Relaxed structures from a DFT study of an O vacancy near the interface of amorphous HfO2 on amorphous In2O3

They can include metastable forms and reference structures, such as a clean host or a free molecule. Learned potentials proposed many of the starting structures, and made any amorphous part.

A reaction's end (H2Hf40In52O157), relaxed in HSE06:
251
Lattice="11 0 0 0 11 0 0 0 26.2338" pbc="T T T"
O 10.876 9.48 0.023
Hf 7.735 8.105 0.221
Hf 5.592 5.483 0.311
O 9.53 7.16 0.293
O 5.803 9.461 0.281
O 10.982 4.518 0.372
In 1.797 5.638 0.504
O 3.888 6.431 0.479
In 9.814 0.221 0.641
O 1.022 0.821 0.6
O 7.705 0.867 0.744
O 2.68 3.651 0.994
O 2.753 9.673 1.118
In 4.258 8.28 1.33
In 5.69 0.349 1.389
In 0.72 2.888 1.448
O 3.745 1.275 1.601
O 6.52 7.105 1.567
O 8.659 9.367 1.657
O 9.867 1.947 1.943
In 10.744 8.282 1.904
In 7.899 2.869 2.034
O 1.498 7.132 2.04
O 5.524 4.616 2.098
In 2.099 0.141 2.467
O 6.066 2.027 2.615
In 4.164 3.077 2.684
O 0.906 4.666 2.898
O 8.152 4.707 3.147
O 0.312 10.022 3.103
O 5.586 10.201 3.235
O 1.296 1.911 3.329
O 4.319 7.464 3.305
In 7.496 9.325 3.314
In 6.288 6.054 3.432
In 10.105 5.348 3.622
In 2.38 6.391 3.731
O 9.931 7.423 3.698
In 10.22 1.509 4.008
O 8.19 2.052 4.073
O 3.432 4.521 4.143
O 7.023 7.711 4.415
O 2.756 10.561 4.532
In 6.268 1.023 4.577
O 4.316 2.071 4.649
In 1.52 3.601 4.662
In 4.307 9.026 4.802
O 10.362 3.462 4.866
O 7.814 10.57 4.907
In 0.923 9.588 5.057
O 2.359 7.955 5.157
In 8.085 3.755 5.291
O 6.274 5.141 5.392
O 1.199 5.597 5.532
In 8.727 7.501 5.572
O 10.665 0.4 5.683
O 9.136 5.522 5.673
In 4.727 3.782 5.823
In 3.223 0.903 6.168
O 6.642 2.509 6.202
H 9.634 8.915 6.182
O 5.119 10.81 6.209
O 1.799 2.512 6.389
O 4.612 8.031 6.643
In 8.92 10.578 6.631
H 0.535 8.993 6.698
In 10.692 4.892 6.948
In 2.519 6.751 6.942
O 4.085 5.274 7.213
O 7.484 7.814 7.219
In 5.895 6.392 7.269
O 4.195 2.435 7.481
In 0.339 1.591 7.574
O 9.752 3.082 7.584
O 1.963 0.027 7.731
In 6 1.439 7.861
In 5.682 9.402 7.917
O 1.495 5.002 8.107
O 7.4 10.811 8.068
O 10.079 6.464 8.215
O 10.14 0.033 8.335
In 2.948 3.681 8.579
O 7.263 5.174 8.639
O 1.735 7.677 8.611
In 0.545 9.369 8.664
O 4.736 0.039 9.04
In 8.303 7.158 9.055
O 5.848 7.71 9.13
O 1.51 2.235 9.413
In 8.737 3.515 9.389
O 6.646 2.396 9.608
In 0.645 6.104 9.649
In 2.72 0.465 9.689
O 9.654 8.85 9.671
In 8.659 10.782 9.981
O 4.068 4.269 10.162
In 6.06 4.466 10.214
O 10.397 4.484 10.156
O 1.46 10.024 10.488
O 9.365 1.803 10.633
O 6.727 10.015 10.812
In 5.647 0.828 10.879
In 0.377 2.937 11.118
O 7.96 7.308 11.133
In 5.696 8.013 11.175
O 7.831 4.236 11.345
O 3.602 7.44 11.322
O 3.685 1.206 11.386
O 0.504 7.157 11.422
O 1.715 4.704 11.591
O 5.769 5.914 11.731
In 9.727 8.264 11.781
In 2.023 8.593 11.891
In 3.683 5.431 11.966
O 9.08 10.273 12.05
O 6.798 1.165 12.511
In 8.323 2.574 12.454
O 0.987 1.6 12.734
In 7.696 5.884 12.711
O 10.259 3.681 12.914
In 0.238 5.516 12.909
In 3.058 2.275 13.087
O 4.484 3.723 13.115
O 5.854 8.699 13.181
In 7.247 10.244 13.227
In 10.548 0.008 13.289
O 0.223 9.051 13.279
O 9.525 6.797 13.365
O 3.135 9.114 13.562
O 9.306 1.546 14.022
O 7.222 3.452 14.187
O 4.01 6.097 14.169
O 1.651 3.895 14.251
O 3.669 1.03 14.626
Hf 0.148 2.652 14.613
O 6.776 5.997 14.561
O 0.804 6.427 14.706
Hf 4.529 8.109 14.71
O 8.751 9.267 14.682
Hf 5.44 4.327 14.797
In 2.271 10.448 14.852
O 0.529 0.546 15.127
Hf 10.463 8.027 15.106
O 6.923 0.345 15.156
Hf 2.456 5.506 15.509
Hf 7.963 2.198 15.623
O 9.704 3.619 15.667
O 1.213 8.834 15.713
O 6.177 8.402 15.832
O 3.635 3.876 15.94
O 3.881 9.761 16.087
Hf 4.954 0.627 16.201
O 5.928 2.596 16.275
O 9.259 6.526 16.258
O 3.346 7.197 16.317
Hf 7.178 6.833 16.426
Hf 8.109 10.066 16.482
O 9.164 0.821 16.6
O 0.916 2.441 16.613
O 5.74 5.358 16.689
O 10.063 9.358 16.901
Hf 9.413 4.737 17.286
Hf 0.109 0.765 17.402
O 1.758 5.059 17.358
Hf 2.28 8.526 17.379
O 8.056 3.234 17.476
O 6.275 10.709 17.478
O 3.686 1.171 17.634
Hf 2.595 3.131 17.638
O 7.849 8.366 17.753
O 1.541 10.419 17.87
Hf 6.259 3.986 17.991
O 0.675 7.485 18.132
O 7.666 5.615 18.239
O 4.42 3.446 18.558
O 10.628 4.445 18.783
Hf 9.927 8.608 18.808
O 8.501 10.361 18.829
O 1.519 1.672 18.954
O 10.105 1.538 19.05
Hf 6.59 9.664 19.118
O 3.187 9.045 19.189
Hf 2.941 0.152 19.366
Hf 1.221 5.82 19.356
O 5.854 7.833 19.379
O 2.149 3.891 19.627
O 3.151 6.283 19.565
O 9.061 7.184 19.909
O 4.983 10.703 19.917
Hf 0.258 2.916 20.128
O 6.161 4.445 20.08
Hf 7.16 6.384 20.209
O 10.518 9.879 20.249
Hf 8.963 0.575 20.436
Hf 4.111 3.649 20.521
Hf 4.035 7.675 20.499
O 7.226 1.776 20.619
O 0.509 7.4 20.643
O 3.692 1.685 20.781
O 7.202 10.223 21.062
O 0.298 4.888 21.176
O 1.945 10.732 21.215
O 8.441 5.117 21.296
O 9.608 2.45 21.35
Hf 5.641 0.754 21.534
O 5.483 6.634 21.488
Hf 0.858 9.075 21.726
Hf 7.454 3.477 21.839
Hf 9.919 6.51 21.837
O 1.113 2.447 21.985
O 3.21 4.691 21.977
O 7.809 7.564 22.011
O 2.796 8.062 22.039
O 5.387 2.836 22.147
O 9.338 0.088 22.382
O 10.024 8.492 22.641
O 4.273 10.928 22.744
Hf 2.483 1.046 22.814
Hf 8.054 9.53 22.887
Hf 1.335 4.421 22.998
O 6.458 4.773 23.193
O 0.698 6.445 23.172
Hf 10.24 1.752 23.288
Hf 6.452 6.801 23.359
O 6.798 0.3 23.537
O 8.221 2.764 23.528
Hf 4.444 4.373 23.615
O 6.153 8.829 23.625
O 0.828 0.579 23.827
O 3.007 2.799 23.814
O 1.155 9.017 23.826
O 9.289 6.236 23.915
O 4.544 6.416 23.945
O 10.776 3.618 23.98
Hf 2.615 7.293 23.998
O 2.501 5.2 24.5
Hf 5.024 10.289 24.544
Hf 10.478 7.848 24.689
O 8.584 8.973 24.793
O 3.139 0.423 24.879
O 3.512 8.903 24.926
O 9.364 1.101 25.033
Hf 7.434 1.737 25.104
In 9.416 4.668 25.284
O 6.898 6.552 25.373
O 4.981 3.864 25.508
O 5.478 1.112 25.587
O 1.269 7.327 25.593
Hf 1.765 10.095 25.555
In 3.539 2.237 25.877
O 7.848 3.583 26.197

A reaction's end (Hf40In52O157), relaxed in HSE06:
249
Lattice="11 0 0 0 11 0 0 0 26.2338" pbc="T T T"
O 9.525 7.166 0.291
Hf 7.709 8.13 0.25
O 5.79 9.453 0.283
O 0.011 4.538 0.393
Hf 5.592 5.504 0.363
In 1.826 5.655 0.522
O 3.898 6.455 0.509
O 1.044 0.869 0.572
In 9.84 0.223 0.684
O 7.74 0.84 0.756
O 2.711 3.666 1.008
O 2.753 9.713 1.088
In 5.726 0.34 1.403
In 0.743 2.906 1.449
In 4.224 8.298 1.399
O 3.785 1.294 1.616
O 6.493 7.136 1.628
O 8.634 9.318 1.7
In 10.763 8.268 1.835
O 9.886 1.96 1.967
O 1.563 7.186 2.019
In 7.943 2.892 2.052
O 5.601 4.617 2.143
In 2.102 0.174 2.436
O 6.124 2.023 2.629
In 4.214 3.088 2.698
O 0.98 4.718 2.924
O 8.325 4.794 2.899
O 0.22 10.128 2.938
O 5.598 10.204 3.245
O 1.313 1.937 3.321
In 6.613 5.942 3.443
O 4.18 7.582 3.388
In 7.468 9.274 3.378
In 10.157 5.35 3.639
In 2.337 6.438 3.772
O 10.252 7.463 3.768
In 10.239 1.504 4.019
O 8.232 2.167 4.147
O 3.49 4.507 4.165
O 7.315 7.586 4.44
O 2.617 10.567 4.503
In 6.319 1.035 4.573
O 4.341 2.019 4.659
In 1.594 3.595 4.657
In 4.166 9.089 4.847
O 10.456 3.456 4.899
In 0.698 9.503 4.873
O 7.854 10.605 4.901
O 2.151 8.058 5.278
O 6.405 5.032 5.408
In 8.258 3.638 5.631
O 9.216 5.545 5.641
O 1.326 5.577 5.572
O 10.692 0.302 5.658
In 9.056 7.606 5.685
In 4.782 3.734 5.821
In 3.163 0.863 6.139
O 5.02 10.685 6.196
O 6.635 2.433 6.263
O 1.771 2.49 6.413
O 4.562 7.924 6.621
In 8.96 10.282 6.632
In 10.767 4.917 6.946
In 2.601 6.75 6.977
O 4.156 5.214 7.221
In 5.979 6.353 7.151
O 7.53 7.831 7.186
In 0.289 1.544 7.524
O 4.164 2.349 7.474
O 9.619 3.121 7.465
O 1.873 10.927 7.717
In 5.972 1.362 7.888
In 5.659 9.344 7.891
O 7.381 10.739 8.041
O 1.538 5.033 8.136
O 10.052 6.46 8.207
O 10.099 0.03 8.331
O 1.615 7.726 8.518
In 2.948 3.639 8.551
O 7.265 5.142 8.61
In 0.485 9.402 8.758
O 4.7 10.977 9.046
In 8.262 7.154 9.058
O 5.881 7.672 9.111
O 1.472 2.202 9.367
In 8.694 3.501 9.368
O 6.603 2.369 9.612
In 2.693 0.445 9.661
In 0.621 6.109 9.653
O 9.606 8.852 9.688
O 10.405 4.423 10.042
In 8.594 10.781 9.973
O 4.038 4.234 10.161
In 6.028 4.466 10.181
O 1.44 10.037 10.537
O 9.323 1.796 10.604
O 6.689 10.006 10.823
In 5.605 0.816 10.893
In 0.361 2.93 11.095
O 7.936 7.295 11.139
In 5.671 8.004 11.161
O 7.809 4.235 11.319
O 3.566 7.434 11.283
O 3.645 1.206 11.365
O 0.468 7.166 11.411
O 1.673 4.728 11.56
O 5.739 5.904 11.71
In 9.688 8.262 11.802
In 2.001 8.582 11.919
In 3.657 5.421 11.954
O 9.054 10.277 12.048
In 8.296 2.571 12.436
O 6.772 1.16 12.511
O 0.969 1.609 12.718
In 7.667 5.868 12.71
O 10.238 3.682 12.879
In 0.221 5.514 12.922
In 3.041 2.264 13.08
O 4.455 3.721 13.112
O 5.835 8.686 13.173
In 7.224 10.238 13.233
In 10.532 0.009 13.28
O 0.201 9.047 13.283
O 9.501 6.782 13.366
O 3.125 9.11 13.568
O 9.291 1.554 14.007
O 7.207 3.46 14.172
O 1.62 3.914 14.235
O 3.985 6.099 14.158
O 3.66 1.027 14.618
Hf 0.13 2.654 14.603
O 6.746 6.001 14.556
O 0.791 6.439 14.706
Hf 4.52 8.103 14.714
O 8.737 9.267 14.681
Hf 5.419 4.326 14.797
In 2.262 10.45 14.86
O 0.519 0.552 15.11
Hf 10.45 8.034 15.119
O 6.914 0.347 15.153
Hf 2.439 5.511 15.509
Hf 7.951 2.203 15.612
O 9.691 3.627 15.655
O 1.204 8.839 15.716
O 6.167 8.404 15.829
O 3.616 3.879 15.932
O 3.874 9.763 16.088
Hf 4.945 0.628 16.203
O 5.915 2.602 16.263
O 9.246 6.526 16.256
O 3.334 7.199 16.316
Hf 7.168 6.836 16.428
Hf 8.101 10.072 16.484
O 9.159 0.828 16.589
O 0.909 2.444 16.601
O 5.728 5.359 16.688
O 10.052 9.354 16.898
Hf 9.402 4.737 17.287
Hf 0.102 0.776 17.405
O 1.747 5.062 17.358
Hf 2.273 8.53 17.385
O 8.044 3.235 17.467
O 6.269 10.715 17.478
O 3.679 1.176 17.631
Hf 2.586 3.136 17.643
O 7.836 8.371 17.748
O 1.532 10.426 17.869
Hf 6.25 3.992 17.994
O 0.667 7.489 18.129
O 7.658 5.617 18.238
O 4.411 3.451 18.558
O 10.62 4.448 18.781
Hf 9.921 8.61 18.815
O 8.498 10.366 18.825
O 1.515 1.681 18.949
O 10.101 1.544 19.048
Hf 6.586 9.668 19.12
O 3.185 9.055 19.188
Hf 2.938 0.158 19.373
Hf 1.213 5.825 19.36
O 5.85 7.838 19.382
O 2.146 3.899 19.629
O 3.14 6.299 19.559
O 9.042 7.197 19.912
O 4.984 10.712 19.918
Hf 0.255 2.922 20.135
O 6.149 4.452 20.08
Hf 7.148 6.387 20.225
O 10.513 9.888 20.247
Hf 8.965 0.576 20.442
Hf 4.111 3.655 20.529
Hf 4.032 7.681 20.504
O 7.231 1.781 20.624
O 0.49 7.408 20.636
O 3.687 1.69 20.786
O 7.206 10.224 21.061
O 0.295 4.891 21.175
O 1.94 10.74 21.213
O 8.439 5.113 21.293
O 9.619 2.444 21.355
Hf 5.649 0.756 21.543
O 5.478 6.645 21.497
Hf 0.851 9.083 21.726
Hf 9.91 6.512 21.842
Hf 7.452 3.477 21.853
O 1.12 2.458 21.989
O 3.212 4.698 21.982
O 7.802 7.556 22.024
O 2.78 8.068 22.031
O 5.388 2.837 22.149
O 9.343 0.088 22.389
O 10.013 8.495 22.64
O 4.275 10.93 22.742
Hf 2.501 1.064 22.812
Hf 8.047 9.533 22.895
Hf 1.335 4.429 23.005
O 6.457 4.78 23.198
O 0.692 6.447 23.164
Hf 10.248 1.752 23.3
Hf 6.448 6.806 23.385
O 6.798 0.297 23.534
O 8.226 2.742 23.522
Hf 4.441 4.39 23.634
O 6.144 8.833 23.625
O 0.85 0.578 23.827
O 3.015 2.813 23.823
O 1.141 9.02 23.818
O 9.283 6.235 23.923
O 4.534 6.435 23.942
O 10.777 3.623 23.991
Hf 2.602 7.306 23.996
O 2.502 5.212 24.503
Hf 5.026 10.295 24.554
Hf 10.464 7.858 24.688
O 8.562 8.969 24.801
O 3.162 0.449 24.876
O 3.492 8.927 24.899
O 9.393 1.093 25.046
Hf 7.465 1.728 25.122
In 9.435 4.688 25.316
O 6.884 6.556 25.409
O 4.986 3.896 25.531
Hf 1.762 10.131 25.523
O 5.505 1.117 25.604
O 1.253 7.321 25.588
In 3.564 2.249 25.892
O 7.883 3.554 26.186
O 10.873 9.499 26.226

A reaction's end (H2Hf40In52O157), relaxed in r2SCAN:
251
Lattice="11 0 0 0 11 0 0 0 26.2338" pbc="T T T"
O 9.543 7.152 0.211
Hf 7.687 8.189 0.171
O 5.91 9.502 0.155
Hf 5.556 5.55 0.32
O 0.027 4.626 0.396
O 1.089 0.916 0.534
In 1.854 5.738 0.511
O 3.902 6.552 0.54
In 9.891 0.262 0.696
O 7.765 0.871 0.768
O 2.719 3.723 1.019
O 2.816 9.695 1.074
In 5.742 0.365 1.348
In 0.743 2.971 1.442
In 4.381 8.368 1.53
O 3.798 1.315 1.573
O 6.452 7.24 1.621
O 8.651 9.279 1.655
In 10.727 8.272 1.758
O 9.889 2.042 1.95
In 7.931 2.971 2.058
O 5.591 4.62 2.09
O 1.533 7.233 2.055
In 2.131 0.202 2.382
O 6.111 2.026 2.627
In 4.191 3.095 2.678
O 0.16 10.229 2.771
O 0.954 4.761 2.96
O 8.262 4.881 2.967
O 5.414 9.938 2.965
O 1.325 1.956 3.306
In 7.383 9.217 3.268
In 6.408 5.985 3.468
O 4.271 7.365 3.468
In 10.13 5.432 3.682
In 2.339 6.386 3.772
O 10.278 7.624 3.838
In 10.237 1.493 3.99
O 8.222 2.184 4.135
O 3.48 4.458 4.187
O 2.601 10.504 4.418
O 7.162 7.611 4.46
In 6.316 1.093 4.569
O 4.319 1.948 4.644
In 0.678 9.416 4.633
In 1.555 3.581 4.684
O 7.724 10.597 4.767
O 10.42 3.464 4.897
In 4.153 8.982 4.858
O 2.158 8.024 5.228
O 6.356 5 5.424
O 10.668 0.169 5.567
In 8.226 3.671 5.607
O 1.298 5.565 5.608
O 9.193 5.59 5.667
In 8.856 7.636 5.711
In 4.749 3.661 5.837
In 3.119 0.763 6.114
O 4.976 10.574 6.168
O 6.619 2.416 6.286
O 1.735 2.405 6.396
In 8.872 10.254 6.546
O 4.489 7.818 6.664
H 10.969 8.545 6.741
H 0.722 8.453 6.826
In 10.726 4.902 6.992
In 2.587 6.692 7.024
In 5.907 6.249 7.238
O 4.111 5.095 7.272
O 7.396 7.749 7.272
O 9.584 3.071 7.438
In 0.255 1.468 7.514
O 4.118 2.245 7.472
O 1.849 10.853 7.736
In 5.939 1.296 7.891
In 5.619 9.245 7.922
O 7.335 10.688 8.022
O 1.522 4.982 8.149
O 10.083 6.487 8.24
O 10.061 10.951 8.29
In 2.928 3.57 8.565
O 7.251 5.075 8.624
O 1.705 7.681 8.658
In 0.477 9.348 8.857
In 8.259 7.081 9.095
O 4.678 10.901 9.06
O 5.762 7.571 9.173
In 8.653 3.427 9.345
O 1.434 2.149 9.36
O 6.586 2.315 9.616
In 2.675 0.4 9.664
In 0.662 6.049 9.717
O 9.582 8.809 9.722
In 8.574 10.736 9.95
O 10.373 4.378 9.987
O 4.006 4.162 10.198
In 6.001 4.414 10.218
O 9.318 1.742 10.597
O 1.391 10.05 10.626
O 6.688 9.953 10.833
In 5.588 0.759 10.899
In 0.325 2.898 11.078
O 7.905 7.241 11.17
In 5.653 7.953 11.208
O 7.807 4.195 11.305
O 3.538 7.397 11.341
O 3.626 1.173 11.366
O 1.633 4.722 11.518
O 0.434 7.149 11.453
O 5.722 5.844 11.763
In 9.648 8.234 11.844
In 3.63 5.385 11.98
In 1.977 8.555 11.975
O 9.04 10.266 12.055
In 8.281 2.532 12.427
O 6.731 1.146 12.534
O 0.961 1.605 12.724
In 7.666 5.791 12.752
O 10.213 3.663 12.864
In 0.205 5.495 12.952
In 3.03 2.244 13.072
O 4.45 3.697 13.131
O 5.836 8.661 13.205
In 10.54 0.002 13.262
O 0.189 9.027 13.316
In 7.221 10.224 13.253
O 9.478 6.755 13.412
O 3.137 9.102 13.604
O 9.281 1.546 14.011
O 7.216 3.51 14.154
O 1.597 3.934 14.219
O 3.986 6.085 14.181
O 3.662 1.024 14.622
Hf 0.121 2.65 14.607
O 6.72 6.037 14.587
O 0.793 6.452 14.722
Hf 4.531 8.094 14.744
O 8.728 9.262 14.698
Hf 5.399 4.34 14.812
In 2.258 10.453 14.887
O 0.503 0.549 15.116
Hf 10.453 8.043 15.145
O 6.911 0.365 15.156
Hf 2.43 5.519 15.527
Hf 7.945 2.226 15.605
O 9.693 3.655 15.639
O 1.216 8.829 15.736
O 3.595 3.873 15.931
O 6.17 8.436 15.87
O 3.879 9.766 16.12
Hf 4.944 0.639 16.204
O 5.91 2.625 16.248
O 9.258 6.55 16.275
O 3.347 7.189 16.346
Hf 7.169 6.853 16.444
Hf 8.1 10.099 16.491
O 9.151 0.861 16.588
O 0.902 2.448 16.598
O 5.71 5.379 16.713
O 10.075 9.416 16.899
Hf 9.413 4.753 17.288
Hf 0.095 0.772 17.407
O 1.729 5.068 17.367
Hf 2.292 8.534 17.405
O 8.05 3.249 17.461
O 6.272 10.743 17.484
O 3.681 1.201 17.63
Hf 2.578 3.138 17.652
O 7.865 8.389 17.758
O 1.556 10.441 17.855
Hf 6.254 4.005 18.002
O 0.67 7.503 18.131
O 7.67 5.63 18.237
O 4.407 3.475 18.551
O 10.616 4.464 18.796
Hf 9.928 8.632 18.799
O 8.499 10.399 18.815
O 10.094 1.576 19.039
O 1.508 1.689 18.953
Hf 6.59 9.688 19.12
O 3.178 9.058 19.22
Hf 2.943 0.173 19.37
Hf 1.218 5.839 19.37
O 5.857 7.849 19.368
O 2.142 3.91 19.638
O 3.163 6.282 19.554
O 9.09 7.185 19.885
O 4.983 10.741 19.896
Hf 0.254 2.941 20.14
O 6.154 4.477 20.075
Hf 7.168 6.406 20.204
O 10.53 9.908 20.222
Hf 8.958 0.616 20.428
Hf 4.108 3.695 20.524
Hf 4.053 7.668 20.506
O 7.227 1.815 20.585
O 0.54 7.417 20.65
O 3.689 1.727 20.769
O 7.204 10.259 21.044
O 0.305 4.918 21.189
O 1.949 10.774 21.203
O 9.603 2.496 21.348
O 8.445 5.136 21.285
Hf 5.64 0.794 21.521
O 5.505 6.64 21.507
Hf 0.875 9.11 21.701
Hf 7.475 3.49 21.839
Hf 9.92 6.534 21.824
O 1.111 2.483 21.997
O 3.214 4.743 21.988
O 7.819 7.604 21.958
O 2.813 8.063 22.031
O 5.39 2.866 22.143
O 9.355 0.128 22.368
O 10.033 8.535 22.604
O 4.279 10.946 22.708
Hf 2.498 1.079 22.815
Hf 8.059 9.567 22.861
Hf 1.333 4.455 23.03
O 6.491 4.777 23.21
O 0.65 6.463 23.222
Hf 10.255 1.788 23.303
Hf 6.54 6.8 23.369
O 6.812 0.317 23.509
O 8.23 2.752 23.512
Hf 4.47 4.412 23.618
O 6.176 8.827 23.598
O 0.848 0.603 23.822
O 3.002 2.848 23.815
O 1.182 9.052 23.775
O 9.194 6.297 23.859
O 10.762 3.671 24.008
O 4.606 6.442 23.984
Hf 2.661 7.336 23.991
O 2.517 5.255 24.519
Hf 5.068 10.319 24.517
Hf 10.493 7.9 24.639
O 8.596 9.011 24.762
O 3.177 0.452 24.854
O 3.547 8.946 24.854
O 9.409 1.119 25.047
Hf 7.486 1.766 25.125
In 9.42 4.808 25.341
O 6.928 6.549 25.418
O 4.967 3.924 25.526
Hf 1.81 10.099 25.52
O 5.517 1.166 25.571
O 1.306 7.433 25.587
In 3.534 2.273 25.871
O 7.888 3.595 26.183
O 10.883 9.53 26.17

A reaction's end (H2Hf40In52O157), relaxed in r2SCAN:
251
Lattice="11 0 0 0 11 0 0 0 26.2338" pbc="T T T"
O 10.883 9.477 0.012
O 9.531 7.136 0.248
Hf 7.729 8.131 0.189
O 5.861 9.469 0.231
Hf 5.589 5.472 0.308
O 10.991 4.56 0.396
In 1.815 5.682 0.519
O 3.907 6.451 0.512
In 9.83 0.228 0.622
O 1.054 0.803 0.594
O 7.717 0.884 0.742
O 2.703 3.669 0.993
O 2.808 9.64 1.13
In 5.709 0.34 1.371
In 0.746 2.901 1.438
In 4.368 8.287 1.416
O 3.758 1.262 1.587
O 6.519 7.179 1.617
O 8.677 9.355 1.638
O 9.888 1.97 1.907
In 10.717 8.294 1.904
In 7.904 2.871 2.045
O 5.553 4.592 2.087
O 1.478 7.171 2.064
In 2.125 0.121 2.468
O 6.071 2.004 2.632
In 4.164 3.056 2.688
O 0.957 4.689 2.907
O 8.166 4.703 3.136
O 0.259 10.081 3.106
O 5.55 10.091 3.151
O 1.338 1.91 3.316
In 7.471 9.202 3.278
O 4.321 7.38 3.362
In 6.323 5.984 3.461
In 10.116 5.333 3.619
In 2.376 6.368 3.742
O 9.884 7.431 3.696
In 10.254 1.43 3.948
O 8.217 1.995 4.073
O 3.468 4.48 4.166
O 6.968 7.662 4.486
O 2.74 10.527 4.515
In 6.284 0.964 4.561
O 4.323 1.991 4.651
In 1.532 3.582 4.678
O 10.382 3.413 4.807
In 4.308 8.974 4.832
O 7.791 10.486 4.869
In 0.899 9.559 5.06
O 2.338 7.951 5.173
In 8.193 3.64 5.403
O 6.335 5.048 5.428
O 1.211 5.581 5.545
In 8.723 7.476 5.597
O 10.668 0.379 5.687
O 9.168 5.495 5.675
In 4.76 3.704 5.826
In 3.214 0.844 6.163
O 6.665 2.403 6.217
H 9.622 8.907 6.172
O 5.102 10.678 6.182
O 1.812 2.507 6.424
In 8.893 10.562 6.609
O 4.569 7.912 6.679
H 0.51 8.95 6.72
In 10.707 4.913 6.992
In 2.559 6.73 6.97
O 4.099 5.175 7.235
O 7.463 7.796 7.236
In 5.917 6.303 7.26
In 0.313 1.564 7.547
O 4.199 2.34 7.485
O 9.655 3.069 7.468
O 1.941 10.973 7.706
In 5.995 1.362 7.883
In 5.675 9.308 7.924
O 1.514 4.994 8.114
O 7.384 10.743 8.077
O 10.107 6.516 8.227
O 10.114 0.017 8.326
In 2.947 3.625 8.55
O 7.271 5.123 8.628
O 1.781 7.66 8.662
In 0.509 9.307 8.652
O 4.718 10.958 9.046
In 8.292 7.132 9.081
O 5.86 7.62 9.161
In 8.694 3.467 9.342
O 1.479 2.197 9.388
O 6.634 2.355 9.618
In 2.688 0.416 9.667
In 0.688 6.073 9.693
O 9.623 8.832 9.689
O 10.393 4.426 10.032
In 8.646 10.762 9.978
O 4.04 4.207 10.179
In 6.037 4.443 10.22
O 1.391 10.014 10.498
O 9.353 1.779 10.616
O 6.713 9.977 10.842
In 5.614 0.785 10.889
In 0.347 2.917 11.091
O 7.941 7.275 11.169
In 5.691 7.981 11.201
O 7.835 4.227 11.316
O 3.583 7.423 11.317
O 3.644 1.163 11.379
O 1.675 4.717 11.538
O 0.479 7.147 11.45
O 5.751 5.875 11.763
In 9.703 8.254 11.809
In 2.007 8.59 11.899
In 3.659 5.411 11.971
O 9.063 10.276 12.057
In 8.302 2.559 12.432
O 6.755 1.168 12.528
O 0.971 1.604 12.735
In 7.695 5.833 12.746
O 10.234 3.68 12.883
In 0.235 5.51 12.942
In 3.04 2.262 13.069
O 4.47 3.709 13.121
O 5.851 8.673 13.209
In 7.233 10.238 13.239
In 10.538 0.007 13.29
O 0.219 9.044 13.297
O 9.512 6.787 13.407
O 3.139 9.1 13.573
O 9.289 1.557 14.018
O 7.221 3.501 14.166
O 1.618 3.93 14.229
O 4 6.092 14.179
O 3.662 1.032 14.621
Hf 0.133 2.66 14.611
O 6.747 6.032 14.586
O 0.8 6.446 14.733
Hf 4.534 8.106 14.73
O 8.744 9.283 14.69
Hf 5.416 4.341 14.805
In 2.261 10.449 14.853
O 0.513 0.554 15.133
Hf 10.457 8.04 15.127
O 6.911 0.364 15.156
Hf 2.445 5.519 15.526
Hf 7.949 2.222 15.61
O 9.697 3.654 15.647
O 1.214 8.836 15.726
O 3.607 3.871 15.934
O 6.177 8.436 15.864
O 3.878 9.768 16.1
Hf 4.943 0.638 16.2
O 5.914 2.621 16.256
O 9.258 6.554 16.273
O 3.353 7.195 16.343
Hf 7.169 6.851 16.444
Hf 8.098 10.092 16.488
O 9.149 0.853 16.593
O 0.901 2.455 16.608
O 5.714 5.378 16.709
O 10.073 9.411 16.903
Hf 9.414 4.755 17.286
Hf 0.096 0.767 17.4
O 1.744 5.07 17.37
Hf 2.284 8.533 17.392
O 8.053 3.249 17.467
O 6.265 10.735 17.485
O 3.68 1.19 17.634
Hf 2.581 3.136 17.646
O 7.864 8.384 17.762
O 1.547 10.433 17.864
Hf 6.254 4.002 17.998
O 0.67 7.499 18.136
O 7.668 5.629 18.242
O 4.41 3.467 18.552
O 10.618 4.461 18.793
Hf 9.926 8.628 18.801
O 8.493 10.392 18.82
O 10.092 1.562 19.042
O 1.507 1.681 18.955
Hf 6.584 9.68 19.121
O 3.175 9.05 19.209
Hf 2.936 0.164 19.368
Hf 1.218 5.835 19.369
O 5.852 7.84 19.363
O 2.139 3.901 19.637
O 3.161 6.274 19.57
O 9.085 7.185 19.896
O 4.973 10.718 19.91
Hf 0.249 2.932 20.132
O 6.156 4.465 20.081
Hf 7.166 6.402 20.202
O 10.519 9.895 20.24
Hf 8.95 0.602 20.427
Hf 4.102 3.675 20.521
Hf 4.045 7.674 20.504
O 7.213 1.795 20.59
O 0.537 7.411 20.659
O 3.686 1.709 20.771
O 7.195 10.24 21.056
O 0.298 4.909 21.189
O 1.942 10.756 21.209
O 9.586 2.491 21.342
O 8.441 5.134 21.291
Hf 5.629 0.776 21.53
O 5.498 6.643 21.498
Hf 0.866 9.097 21.722
Hf 7.463 3.486 21.825
Hf 9.918 6.527 21.832
O 1.099 2.466 21.991
O 3.204 4.718 21.986
O 7.816 7.596 21.979
O 2.811 8.063 22.044
O 5.382 2.852 22.148
O 9.337 0.118 22.37
O 10.032 8.522 22.631
O 4.265 10.931 22.73
Hf 2.467 1.052 22.827
Hf 8.059 9.553 22.873
Hf 1.327 4.438 23.02
O 6.476 4.773 23.2
O 0.663 6.454 23.219
Hf 10.234 1.784 23.286
Hf 6.507 6.794 23.361
O 6.797 0.314 23.519
O 8.213 2.771 23.515
Hf 4.457 4.385 23.609
O 6.173 8.824 23.624
O 0.809 0.6 23.824
O 3 2.812 23.814
O 1.179 9.04 23.811
O 9.219 6.278 23.881
O 10.757 3.655 23.999
O 4.581 6.421 23.96
Hf 2.65 7.306 23.997
O 2.507 5.221 24.516
Hf 5.042 10.294 24.526
Hf 10.493 7.868 24.671
O 8.603 9.009 24.786
O 3.133 0.407 24.874
O 3.551 8.898 24.91
O 9.36 1.121 25.024
Hf 7.432 1.767 25.101
In 9.402 4.752 25.322
O 6.909 6.547 25.399
O 4.982 3.867 25.505
O 5.479 1.126 25.573
O 1.308 7.393 25.601
Hf 1.801 10.049 25.582
In 3.531 2.231 25.87
O 7.832 3.61 26.195
